Relaxed structures: Fr3LuF6

One point defect at a time was put into Fr3LuF6: F vacancy (6-fold site); F vacancy (4-fold site); Fr vacancy (8-fold site). The perfect cell has 30 atoms. Its lattice was held, and the atoms relaxed.

A neutral F vacancy (6-fold site) in Fr3LuF6 (I4/m), 30-atom cell, spin-polarized, relaxed in r2SCAN:
29
Lattice="-6.9101 0 0 0 -6.9101 0 3.455 3.455 15.2991" pbc="T T T"
F -3.455 -3.455 2.129
Fr 0 -3.455 2.526
Fr -3.455 0 2.526
F -0.888 -4.988 5.13
Fr -3.455 -3.455 5.078
F 0.888 -1.922 5.13
F -1.922 -0.888 5.13
F -4.988 0.888 5.13
Lu 0 0 5.182
F 0 0 7.276
Fr 0 -3.455 7.683
Fr -3.455 0 7.683
F -3.455 -3.455 8.048
F 1.528 -4.371 10.188
Lu -3.455 -3.455 10.191
F -1.528 -2.539 10.188
F -4.371 -1.528 10.188
Fr 0 0 10.238
F -2.539 1.528 10.188
F -3.455 -3.455 12.329
Fr 0 -3.455 12.749
Fr -3.455 0 12.749
F 0 0 13.147
Fr -3.455 -3.455 15.272
F 0.906 -1.933 15.269
F -1.933 -0.906 15.269
Lu 0 0 15.29
F 1.933 0.906 15.269
F -0.906 1.933 15.269

A neutral F vacancy (6-fold site) in Fr3LuF6 (I4/m), 30-atom cell, spin-polarized, relaxed in PBEsol:
29
Lattice="-6.8689 0 0 0 -6.8689 0 3.4345 3.4345 15.1454" pbc="T T T"
F -3.434 -3.434 2.125
Fr 0 -3.434 2.495
Fr -3.434 0 2.495
Fr -3.434 -3.434 5.025
F -0.886 -4.951 5.067
F 0.886 -1.918 5.067
F -1.918 -0.886 5.067
Lu 0 0 5.138
F -4.951 0.886 5.067
F 0 0 7.221
Fr 0 -3.434 7.605
Fr -3.434 0 7.605
F -3.434 -3.434 7.953
F 1.506 -4.344 10.085
Lu -3.434 -3.434 10.092
F -1.506 -2.525 10.085
F -4.344 -1.506 10.085
Fr 0 0 10.142
F -2.525 1.506 10.085
F -3.434 -3.434 12.226
Fr 0 -3.434 12.624
Fr -3.434 0 12.624
F 0 0 13
Fr -3.434 -3.434 15.134
F 0.904 -1.933 15.114
F -1.933 -0.904 15.114
Lu 0 0 15.137
F 1.933 0.904 15.114
F -0.904 1.933 15.114

A neutral F vacancy (4-fold site) in Fr3LuF6 (I4/m), 30-atom cell, spin-polarized, relaxed in r2SCAN:
29
Lattice="-6.9101 0 0 0 -6.9101 0 3.455 3.455 15.2991" pbc="T T T"
Fr -6.784 -6.864 0
F -2.404 -5.328 0
Lu -3.315 -3.41 0
F -1.416 -2.491 0
F -4.273 -1.518 0
F -3.237 -3.348 2.133
Fr -0.071 -3.389 2.639
Fr -3.331 -0.015 2.554
F -0.164 -0.165 2.976
F -5.028 0.879 4.961
F -0.987 -5.018 5.061
Fr -3.532 -3.482 5.097
Lu -0.045 -0.021 5.113
F 0.866 -1.948 5.203
F -1.957 -0.961 5.245
F 0.074 0.121 7.246
Fr -3.615 -0.035 7.638
Fr -0.16 -3.49 7.661
F -3.381 -3.334 8.053
F 1.498 -4.416 10.054
F -2.589 1.507 10.097
Lu -3.5 -3.476 10.186
F -4.442 -1.563 10.238
Fr -0.077 -0.027 10.203
F -1.573 -2.576 10.338
F -3.619 -3.62 12.323
Fr 0.124 -3.47 12.745
Fr -3.526 0.066 12.66
F 0.218 0.107 13.166

A neutral F vacancy (4-fold site) in Fr3LuF6 (I4/m), 30-atom cell, spin-polarized, relaxed in PBEsol:
29
Lattice="-6.8689 0 0 0 -6.8689 0 3.4345 3.4345 15.1454" pbc="T T T"
Fr -6.728 -6.811 0
F -2.393 -5.311 0
Lu -3.249 -3.373 0
F -1.356 -2.474 0
F -4.252 -1.512 0
F -3.184 -3.306 2.125
Fr -3.292 -0.018 2.523
Fr -0.077 -3.354 2.645
F -0.204 -0.205 2.932
F -5.003 0.879 4.87
F -1.001 -4.985 5.003
Fr -3.523 -3.466 5.048
Lu -0.053 -0.023 5.062
F 0.863 -1.946 5.172
F -1.957 -0.967 5.224
F 0.103 0.149 7.186
Fr -0.192 -3.477 7.591
Fr -3.626 -0.042 7.554
F -3.332 -3.285 7.959
F 1.477 -4.402 9.921
F -2.572 1.488 9.974
Lu -3.487 -3.458 10.083
F -4.435 -1.551 10.142
Fr -0.088 -0.031 10.097
F -1.568 -2.555 10.275
F -3.639 -3.639 12.213
Fr -3.511 0.081 12.5
Fr 0.142 -3.453 12.623
F 0.25 0.128 13.02

A neutral Fr vacancy (8-fold site) in Fr3LuF6 (I4/m), 30-atom cell, spin-polarized, relaxed in r2SCAN:
{"group": "I-4", "cell": {"a": 6.91, "c": 30.598}, "sites": [["F", "4e", 0, 0, 0.0942], ["F", "4e", 0, 0, 0.2321], ["F", "4e", 0, 0, 0.4306], ["F", "8g", 0.1328, 0.724, 0.5002], ["F", "8g", 0.1469, 0.7319, 0.8362], ["F", "8g", 0.1637, 0.7469, 0.1564], ["Fr", "2a", 0, 0, 0], ["Fr", "2d", 0, 0.5, 0.75], ["Fr", "4e", 0, 0, 0.3276], ["Fr", "4f", 0, 0.5, 0.0834], ["Fr", "4f", 0, 0.5, 0.5848], ["Lu", "2b", 0, 0, 0.5], ["Lu", "4e", 0, 0, 0.164]]}

A neutral Fr vacancy (8-fold site) in Fr3LuF6 (I4/m), 30-atom cell, spin-polarized, relaxed in PBEsol:
{"group": "I-4", "cell": {"a": 6.869, "c": 30.291}, "sites": [["F", "4e", 0, 0, 0.0934], ["F", "4e", 0, 0, 0.2327], ["F", "4e", 0, 0, 0.4299], ["F", "8g", 0.1344, 0.7226, 0.5003], ["F", "8g", 0.1467, 0.7294, 0.8359], ["F", "8g", 0.1629, 0.744, 0.1557], ["Fr", "2a", 0, 0, 0], ["Fr", "2d", 0, 0.5, 0.75], ["Fr", "4e", 0, 0, 0.3277], ["Fr", "4f", 0, 0.5, 0.0832], ["Fr", "4f", 0, 0.5, 0.585], ["Lu", "2b", 0, 0, 0.5], ["Lu", "4e", 0, 0, 0.164]]}
